Relaxed structures from a DFT study of these cases:
- interstitial H in V2N (P-31m)
- a neutral N vacancy in V2N (P-31m); the lowest of the inequivalent N sites
- H trapped at a vacancy of N in V2N (P-31m); the lowest of the inequivalent N sites
- a neutral V vacancy in V2N (P-31m)
- H trapped at a vacancy of V in V2N (P-31m)
- H migration by the interstitial mechanism in V2N (P-31m)

They can include metastable forms, forms that only their symmetry keeps from distorting, and reference structures, such as a clean host or a free molecule. Many lattices were held, and may come from another functional. Learned potentials proposed many of the starting structures, and made any amorphous part.

A supercell (1 H, 36 N and 71 V atoms), relaxed in r2SCAN:
108
Lattice="-4.8884 8.4669 4.5249 4.8884 8.4669 -4.5249 -9.7768 0 -4.5249" pbc="T T T"
N -4.89 8.47 -9.007
V -5.69 7.041 -7.981
V -3.251 8.449 -7.981
V -5.727 9.921 -7.921
N -4.897 5.647 -6.778
N -7.315 7.056 -6.8
N -2.441 7.065 -6.778
N -7.338 9.891 -6.776
N -2.452 9.864 -6.8
N -4.895 11.301 -6.776
V -6.505 5.657 -5.635
V -4.061 7.035 -5.619
V -6.537 8.469 -5.638
V -1.646 8.462 -5.634
V -4.065 9.896 -5.638
V -6.525 11.304 -5.622
N -7.334 4.231 -4.522
N -9.774 8.47 -4.526
N -4.891 8.472 -4.524
N 0.003 8.468 -4.522
N -7.367 12.762 -4.548
V -5.706 1.428 -3.415
V -8.158 2.801 -3.409
V -3.264 2.796 -3.414
V -10.573 4.242 -3.417
V -5.684 4.233 -3.415
V -0.788 4.226 -3.414
V -8.154 5.663 -3.411
V -3.269 5.663 -3.423
V 1.617 5.657 -3.415
V -10.583 7.03 -3.427
V -5.714 7.043 -3.415
V -0.823 7.04 -3.414
V -8.128 8.472 -3.418
V -3.241 8.47 -3.415
V 1.655 8.467 -3.409
V -10.616 9.895 -3.415
V -5.719 9.907 -3.423
V -0.826 9.894 -3.411
V -8.166 11.282 -3.427
V -3.272 11.275 -3.417
V 1.614 11.278 -3.417
V -10.574 12.704 -3.417
V -5.686 12.714 -3.427
V -0.795 12.681 -3.427
V -3.26 14.141 -3.415
V -5.714 15.509 -3.417
V -8.126 14.076 -3.302
N -2.441 1.41 -2.257
N -4.885 2.825 -2.259
N 0.001 2.82 -2.258
N -9.77 5.646 -2.258
N -4.888 5.642 -2.267
N -0.003 5.644 -2.259
N -12.213 7.061 -2.262
N -7.332 7.06 -2.261
N -2.441 7.055 -2.267
N -7.335 9.884 -2.267
N -2.447 9.88 -2.26
N -9.787 11.286 -2.263
N -4.891 11.295 -2.266
N -0.004 11.285 -2.258
N -4.88 14.119 -2.263
N -0.007 14.108 -2.262
V -4.059 1.43 -1.103
V -6.513 2.801 -1.115
V -1.62 2.808 -1.097
V -8.988 4.231 -1.102
V -4.101 4.236 -1.096
V 0.792 4.23 -1.103
V -11.397 5.715 -1.135
V -6.51 5.657 -1.11
V -1.617 5.67 -1.096
V -8.943 7.042 -1.101
V -4.059 7.031 -1.121
V 0.832 7.042 -1.115
V -11.445 8.447 -1.103
V -6.542 8.47 -1.107
V -1.643 8.467 -1.11
V -8.96 9.891 -1.116
V -4.063 9.901 -1.106
V 0.831 9.9 -1.102
V -11.402 11.26 -1.103
V -6.506 11.27 -1.112
V -1.626 11.266 -1.1
V -8.973 12.69 -1.108
V -4.085 12.706 -1.115
V 0.751 12.728 -1.135
V -6.502 14.117 -1.108
V -1.592 14.136 -1.103
V -4.049 15.505 -1.102
N -7.335 4.233 -0.001
N -2.452 4.248 0.008
N -9.774 8.471 0.002
N -4.878 8.451 -0.039
N -7.328 12.694 0.005
N -2.448 12.701 0.002
V -5.687 6.998 1.106
V -3.216 8.425 1.107
V -8.116 8.467 1.108
V -5.694 9.864 1.117
V -3.274 11.263 1.108
V -3.274 5.671 1.159
N -7.308 7.064 2.274
H -4.927 8.534 2.259
N -2.462 9.861 2.274
V -6.512 8.475 3.439
V -4.083 9.877 3.439

A supercell (1 H, 36 N and 71 V atoms), relaxed in r2SCAN:
108
Lattice="-4.8884 8.4669 4.5249 4.8884 8.4669 -4.5249 -9.7768 0 -4.5249" pbc="T T T"
V -5.654 7.037 -7.998
V -3.264 8.416 -7.997
V -5.73 9.929 -7.929
N -4.893 5.641 -6.782
N -7.294 7.06 -6.818
N -2.436 7.059 -6.782
N -2.465 9.849 -6.818
V -6.505 5.659 -5.636
V -4.056 7.029 -5.616
V -6.532 8.467 -5.645
V -1.646 8.464 -5.636
V -4.064 9.892 -5.645
V -6.519 11.294 -5.629
N -7.349 12.73 -4.556
N -7.332 4.234 -4.526
N -2.441 4.23 -4.519
N -9.767 8.466 -4.528
N -4.888 8.468 -4.529
N 0.001 8.468 -4.526
N -2.446 12.693 -4.528
H -8.767 15.188 -4.346
V -5.721 1.424 -3.42
V -8.161 2.799 -3.423
V -3.274 2.8 -3.419
V -10.574 4.244 -3.418
V -5.686 4.235 -3.414
V -0.786 4.237 -3.419
V -8.151 5.663 -3.41
V -3.269 5.664 -3.421
V 1.629 5.668 -3.42
V -10.572 7.026 -3.428
V -5.712 7.041 -3.416
V -0.823 7.042 -3.416
V -8.12 8.467 -3.418
V -3.239 8.468 -3.416
V 1.659 8.468 -3.423
V -10.608 9.894 -3.418
V -5.715 9.9 -3.425
V -0.826 9.891 -3.41
V -8.164 11.267 -3.429
V -3.271 11.267 -3.418
V 1.614 11.28 -3.419
V -10.576 12.696 -3.422
V -5.674 12.705 -3.429
V -0.797 12.67 -3.428
V -3.261 14.135 -3.417
V -5.705 15.509 -3.422
V -8.098 14.029 -3.307
N -2.445 1.417 -2.26
N -9.779 2.835 -2.257
N -4.893 2.825 -2.263
N -0.002 2.828 -2.26
N -9.767 5.645 -2.254
N -4.888 5.644 -2.265
N 0.002 5.652 -2.263
N -12.212 7.067 -2.26
N -7.325 7.059 -2.258
N -2.441 7.056 -2.265
N -7.328 9.879 -2.264
N -2.448 9.874 -2.259
N 2.438 9.888 -2.257
N -9.778 11.285 -2.264
N -4.889 11.287 -2.264
N -0.003 11.282 -2.255
N -4.881 14.112 -2.264
N -0.012 14.111 -2.26
V -4.067 1.437 -1.104
V -6.521 2.796 -1.123
V -1.626 2.819 -1.108
V -8.984 4.231 -1.105
V -4.103 4.239 -1.093
V 0.792 4.242 -1.105
V -11.393 5.711 -1.128
V -6.506 5.659 -1.104
V -1.616 5.674 -1.094
V -8.936 7.044 -1.102
V -4.061 7.036 -1.116
V 0.842 7.047 -1.123
V -11.432 8.455 -1.117
V -6.53 8.469 -1.102
V -1.645 8.465 -1.105
V -8.95 9.891 -1.113
V -4.066 9.891 -1.102
V 0.831 9.898 -1.105
V -11.393 11.266 -1.106
V -6.506 11.271 -1.11
V -1.63 11.262 -1.102
V -8.977 12.693 -1.11
V -4.088 12.698 -1.113
V 0.753 12.724 -1.128
V -6.501 14.123 -1.11
V -1.603 14.13 -1.117
V -4.057 15.502 -1.106
N -0.038 0.07 -0.005
N -2.455 4.255 0.011
N -9.772 8.472 0
N -4.878 8.451 0.013
N -2.448 12.7 -0.001
V -5.697 6.988 1.102
V -3.201 8.429 1.102
V -8.117 8.468 1.115
V -5.703 9.881 1.118
V -3.273 11.265 1.114
V -3.273 5.672 1.175
N -7.309 7.065 2.271
N -2.462 9.864 2.271
V -6.536 8.483 3.434
V -4.076 9.903 3.434
